Relaxed crystal structures

HgCd3TeS3 (Cm), relaxed in r2SCAN+rVV10:
{"group": "Cm", "cell": {"a": 8.526, "b": 8.533, "c": 7.357, "beta": 125.32}, "sites": [["Cd", "4b", 0.0085, 0.2309, 0.017], ["Hg", "2a", 0.508, 0, 0.4938], ["Cd", "2a", 0.9686, 0, 0.4805], ["Te", "2a", 0.3701, 0, 0.7538], ["S", "2a", 0.8763, 0, 0.7517], ["S", "4b", 0.3739, 0.2506, 0.2492]]}

Na2BaHgTe2 (P-3m1), relaxed in r2SCAN+rVV10:
{"group": "P-3m1", "cell": {"a": 5.23, "c": 8.062}, "sites": [["Ba", "1a", 0, 0, 0], ["Hg", "1b", 0, 0, 0.5], ["Te", "2d", "1/3", "2/3", 0.2303], ["Na", "2d", "1/3", "2/3", 0.6353]]}

K2BaHgTe2 (P-3m1), relaxed in r2SCAN+rVV10:
{"group": "P-3m1", "cell": {"a": 5.621, "c": 7.885}, "sites": [["Ba", "1a", 0, 0, 0], ["Hg", "1b", 0, 0, 0.5], ["Te", "2d", "1/3", "2/3", 0.2034], ["K", "2d", "1/3", "2/3", 0.6565]]}

Na2Ba2HgPo2Te (R-3m), relaxed in r2SCAN+rVV10:
{"group": "R-3m", "cell": {"a": 5.184, "c": 37.239}, "sites": [["Te", "3a", 0, 0, 0], ["Hg", "3b", 0, 0, 0.5], ["Ba", "6c", 0, 0, 0.3851], ["Po", "6c", 0, 0, 0.2282], ["Na", "6c", 0, 0, 0.1367]]}

Na2Sr2HgPo2Te (R-3m), relaxed in r2SCAN+rVV10:
{"group": "R-3m", "cell": {"a": 5.001, "c": 36.856}, "sites": [["Te", "3a", 0, 0, 0], ["Hg", "3b", 0, 0, 0.5], ["Sr", "6c", 0, 0, 0.3826], ["Po", "6c", 0, 0, 0.2327], ["Na", "6c", 0, 0, 0.1344]]}

Ba3HgTe3 (P4/nmm), relaxed in r2SCAN+rVV10:
{"group": "P4/nmm", "origin": 1, "cell": {"a": 4.934, "c": 23.218}, "sites": [["Hg", "2a", 0, 0, 0], ["Ba", "2c", 0, 0.5, 0.1221], ["Te", "2c", 0, 0.5, 0.2723], ["Ba", "2c", 0, 0.5, 0.4241], ["Te", "2c", 0, 0.5, 0.5752], ["Ba", "2c", 0, 0.5, 0.7264], ["Te", "2c", 0, 0.5, 0.8757]]}

Na2Ba3HgPo2Te2 (R-3m), relaxed in r2SCAN+rVV10:
{"group": "R-3m", "cell": {"a": 5.124, "c": 49.569}, "sites": [["Ba", "3a", 0, 0, 0], ["Hg", "3b", 0, 0, 0.5], ["Ba", "6c", 0, 0, 0.4122], ["Te", "6c", 0, 0, 0.2939], ["Po", "6c", 0, 0, 0.1197], ["Na", "6c", 0, 0, 0.1895]]}

Na2Ba3HgPo2Te2 (P4/nmm), relaxed in r2SCAN+rVV10:
{"group": "P4/nmm", "origin": 1, "cell": {"a": 4.949, "c": 31.251}, "sites": [["Hg", "2a", 0, 0, 0], ["Na", "2b", 0, 0, 0.5], ["Ba", "2c", 0, 0.5, 0.0915], ["Te", "2c", 0, 0.5, 0.2043], ["Ba", "2c", 0, 0.5, 0.3177], ["Po", "2c", 0, 0.5, 0.436], ["Na", "2c", 0, 0.5, 0.5883], ["Te", "2c", 0, 0.5, 0.6844], ["Ba", "2c", 0, 0.5, 0.795], ["Po", "2c", 0, 0.5, 0.908]]}
